Relaxed surfaces of Sn3WO6 (C2/c)

Miller indices refer to the conventional cell with roughly a = 13.0 Å, b = 8.1 Å, c = 13.9 Å, beta = 111.4°. A slab's termination, or an adsorbate's site, needn't be the most stable one. Unless it was free, the lattice is the bulk crystal's, which may come from another functional.

A (001) slab (24 O, 12 Sn and 4 W atoms), relaxed in r2SCAN+U:
40
Lattice="7.6339 0 0 -3.3586 6.8554 0 0 0 26.9002" pbc="T T F"
O 1.91 5.013 7.404
Sn 4.15 1.551 8.687
Sn 0.161 1.12 8.76
O 3.969 3.65 8.758
Sn -1.695 4.432 8.845
W 2.235 4.602 9.026
O 1.571 2.823 9.265
O 6.139 2.305 9.453
O 3.368 6.024 9.677
O 0.717 5.333 9.841
O 3.486 1.43 10.66
O 0.815 0.853 10.772
O -1.877 4.683 11.01
O 2.724 3.969 11.335
W 2.005 2.252 11.415
Sn 4.056 5.864 11.693
Sn 5.938 2.589 11.799
O 0.289 3.231 11.772
Sn 0.163 5.349 11.844
O 2.235 1.727 13.085
O -1.595 4.116 13.815
Sn 0.908 0.965 15.101
O 0.612 3.029 15.128
Sn 2.569 3.848 15.056
Sn 4.677 0.716 15.207
W -1.023 4.14 15.485
O 0.203 5.541 15.565
O 2.868 1.723 15.89
O 5.879 2.455 16.128
O -2.412 5.108 16.24
O 2.311 4.339 17.059
O 5.124 0.168 17.223
O 0.565 1.021 17.447
O -0.318 4.001 17.635
W 0.987 5.381 17.874
Sn 2.563 1.776 18.056
Sn 6.406 1.986 18.14
O -0.631 6.519 18.142
Sn -2.595 5.757 18.213
O 1.498 5.27 19.496

A (110) slab (48 O, 24 Sn and 8 W atoms), relaxed in r2SCAN+U with the first 28 atoms held:
80
Lattice="7.6339 0 0 -3.3088 13.2204 0 0 0 28.3158" pbc="T T F"
O 2.397 0.137 11.768
O 0.291 4.922 11.81
Sn 0.469 7.183 11.999
W 4.415 6.821 12.195
O -1.801 10.687 12.187
Sn 2.269 3.961 12.342
Sn 6.247 3.987 12.808
O 2.921 5.911 12.793
O 0.576 11.512 12.924
O 4.14 8.363 12.978
O 5.581 5.929 13.434
O 3.631 11.147 13.66
Sn 3.397 0.176 13.829
Sn 7.267 0.139 14.081
Sn -2.025 10.284 14.235
Sn 1.845 10.247 14.487
O -1.698 12.496 14.656
O -0.34 4.494 14.881
O 1.102 2.06 15.338
O 1.357 12.132 15.392
O 2.321 4.512 15.523
Sn -1.005 6.436 15.508
Sn 2.973 6.462 15.974
W 0.827 3.602 16.121
O 3.734 12.956 16.129
Sn 4.773 3.24 16.317
O 4.951 5.501 16.505
O 2.845 10.286 16.547
Sn 3.961 1.631 7.669
O 2.949 5.888 8.236
O 0.957 0.593 8.422
Sn 3.679 12.504 8.353
O 5.647 0.85 8.625
O 4.513 3.501 8.563
O 5.641 5.991 8.815
Sn 2.387 7.793 8.896
Sn -1.238 7.911 9.29
W 4.169 5.054 9.36
O 3.185 1.258 9.575
Sn 0.525 4.572 9.596
O 0.675 6.888 9.812
O -1.245 11.744 9.826
W 1.465 0.673 10.215
O 2.49 4.451 10.309
O 3.667 7.1 10.449
O 1.38 12.103 10.488
O 4.107 12.82 10.565
Sn 5.131 0.921 10.669
O 0.768 2.2 10.756
O 0.344 9.548 10.776
O 4.866 4.879 11.134
W -0.107 11.219 11.136
O -1.518 7.388 11.297
Sn 3.899 10.769 11.401
Sn -1.966 12.874 16.914
O 6.76 3.035 17.019
O 0.376 5.544 17.182
W 2.04 12.425 17.18
O 4.898 0.875 17.539
O 4.474 8.223 17.56
Sn 0.111 9.502 17.646
O -2.173 10.823 17.751
O 0.553 11.54 17.828
O 1.574 3.323 17.867
O 2.752 5.972 18.007
W 3.777 9.75 18.1
O 4.567 3.535 18.504
O 3.178 11.9 18.49
Sn 4.717 5.851 18.719
O 2.057 9.165 18.741
Sn 6.48 2.512 19.025
W 1.073 5.369 18.956
Sn 2.855 2.63 19.42
O -0.399 4.432 19.501
O -0.405 9.573 19.69
O 0.729 6.922 19.753
O 4.285 9.83 19.894
Sn -1.746 11.139 19.963
O 2.293 4.535 20.079
Sn 1.281 8.792 20.646
